Relaxed crystal structures

MnIn2F6 (P-1), relaxed in r2SCAN+U:
{"group": "P-1", "cell": {"a": 4.847, "b": 4.965, "c": 5.698, "alpha": 111.42, "beta": 101.65, "gamma": 89.95}, "sites": [["Mn", "1a", 0, 0, 0], ["In", "2i", 0.4217, 0.3777, 0.6549], ["F", "2i", 0.0629, 0.5995, 0.7636], ["F", "2i", 0.241, 0.9535, 0.3482], ["F", "2i", 0.3626, 0.24, 0.952]]}

Li4PbMnO6 (C2), relaxed in r2SCAN+U:
{"group": "C2", "cell": {"a": 5.204, "b": 9.197, "c": 5.115, "beta": 108.22}, "sites": [["Li", "2a", 0, 0, 0], ["Li", "2a", 0, 0.2888, 0], ["Li", "2a", 0, 0.671, 0], ["Li", "2b", 0, 0.8184, 0.5], ["Pb", "2b", 0, 0.4842, 0.5], ["Mn", "2b", 0, 0.1534, 0.5], ["O", "4c", 0.221, 0.0078, 0.733], ["O", "4c", 0.23, 0.1525, 0.2713], ["O", "4c", 0.2204, 0.3026, 0.7341]]}

LiNiMnO4 (Imma), relaxed in r2SCAN+U:
{"group": "Imma", "cell": {"a": 5.625, "b": 5.666, "c": 8.409}, "sites": [["Li", "4e", 0, 0.25, 0.6341], ["Ni", "4c", 0.25, 0.25, 0.25], ["Mn", "4a", 0, 0, 0], ["O", "8h", 0, 0.0279, 0.2271], ["O", "8i", 0.224, 0.25, -0.0002]]}

MnIn2F6 (Pnma), relaxed in r2SCAN+U:
{"group": "Pnma", "cell": {"a": 7.215, "b": 7.944, "c": 10.436}, "sites": [["In", "4a", 0, 0, 0], ["In", "4c", -0.0275, 0.25, 0.5802], ["Mn", "4c", 0.1915, 0.25, 0.2775], ["F", "4c", 0.0809, 0.25, 0.9572], ["F", "4c", 0.9141, 0.25, 0.3536], ["F", "8d", 0.0981, 0.0351, 0.1813], ["F", "8d", 0.7408, 0.0779, 0.0647]]}

ErVO4 (I41/amd), relaxed in r2SCAN+U:
{"group": "I4_1/amd", "origin": 2, "cell": {"a": 7.06, "c": 6.237}, "sites": [["Er", "4a", 0, 0.75, 0.125], ["V", "4b", 0, 0.25, 0.375], ["O", "16h", 0, 0.4353, 0.1994]]}
